Relaxed surfaces of NpSiGe2 (P4/mmm)

Miller indices refer to the conventional cell with roughly a = 4.1 Å, c = 4.3 Å. A slab's termination, or an adsorbate's site, needn't be the most stable one. Unless it was free, the lattice is the bulk crystal's, which may come from another functional.

A (111) slab (12 Ge, 6 Np and 6 Si atoms), relaxed in RPBE:
24
Lattice="5.9695 0 0 -0.1135 10.2253 0 0 0 20.1462" pbc="T T F"
Ge 1.387 0.754 7.573
Ge 2.958 3.514 7.553
Ge 4.315 5.866 7.573
Ge -0.083 8.627 7.553
Si 4.697 0.698 7.722
Si 1.655 5.811 7.722
Np 5.931 3.374 7.758
Np 2.889 8.486 7.758
Ge 0.057 1.629 10.073
Np 3.042 1.629 10.073
Ge 1.521 4.185 10.073
Si 4.506 4.185 10.073
Np 0 6.742 10.073
Ge 2.985 6.742 10.073
Si 1.464 9.298 10.073
Ge 4.449 9.298 10.073
Si 1.387 2.56 12.424
Np 3.08 4.997 12.388
Si 4.315 7.672 12.424
Np 0.039 10.109 12.388
Ge 4.696 2.504 12.573
Ge 0.083 4.856 12.593
Ge 1.655 7.617 12.573
Ge 3.011 9.969 12.593

A (111) slab with H added as an adsorbate (12 Ge, 1 H, 6 Np and 6 Si atoms, net moment 0.1 μB), relaxed in RPBE with the first 16 atoms held:
25
Lattice="5.9695 0 0 -0.1135 10.2253 0 0 0 20.1462" pbc="T T F"
Ge 1.387 0.754 6.323
Ge 2.958 3.514 6.303
Ge 4.315 5.866 6.323
Ge -0.083 8.627 6.303
Si 4.697 0.698 6.472
Np 5.931 3.374 6.508
Si 1.655 5.811 6.472
Np 2.889 8.486 6.508
Ge 0.057 1.629 8.823
Np 3.042 1.629 8.823
Ge 1.521 4.185 8.823
Si 4.506 4.185 8.823
Np 0 6.742 8.823
Ge 2.985 6.742 8.823
Si 1.464 9.298 8.823
Ge 4.449 9.298 8.823
Np 3.092 5.012 11.143
Si 1.467 2.536 11.226
Si 4.349 7.7 11.156
Np 0.079 10.15 11.162
Ge 4.67 2.505 11.278
Ge 1.678 7.633 11.328
Ge 3.044 9.968 11.293
Ge 0.099 4.825 11.392
H 1.319 1.603 12.515

A (111) slab with CO added as an adsorbate (1 C, 12 Ge, 6 Np, 1 O and 6 Si atoms), relaxed in RPBE with the first 16 atoms held:
26
Lattice="5.9695 0 0 -0.1135 10.2253 0 0 0 20.1462" pbc="T T F"
Ge 1.387 0.754 6.323
Ge 2.958 3.514 6.303
Ge 4.315 5.866 6.323
Ge -0.083 8.627 6.303
Si 4.697 0.698 6.472
Np 5.931 3.374 6.508
Si 1.655 5.811 6.472
Np 2.889 8.486 6.508
Ge 0.057 1.629 8.823
Np 3.042 1.629 8.823
Ge 1.521 4.185 8.823
Si 4.506 4.185 8.823
Np 0 6.742 8.823
Ge 2.985 6.742 8.823
Si 1.464 9.298 8.823
Ge 4.449 9.298 8.823
Np 0.042 10.118 11.141
Si 1.38 2.572 11.156
Np 3.107 5.043 11.179
Si 4.322 7.679 11.151
Ge 4.699 2.516 11.318
Ge 1.64 7.622 11.317
Ge 0.101 4.854 11.353
Ge 3.018 9.957 11.363
C 3.614 5.825 13.473
O 3.838 6.186 14.549
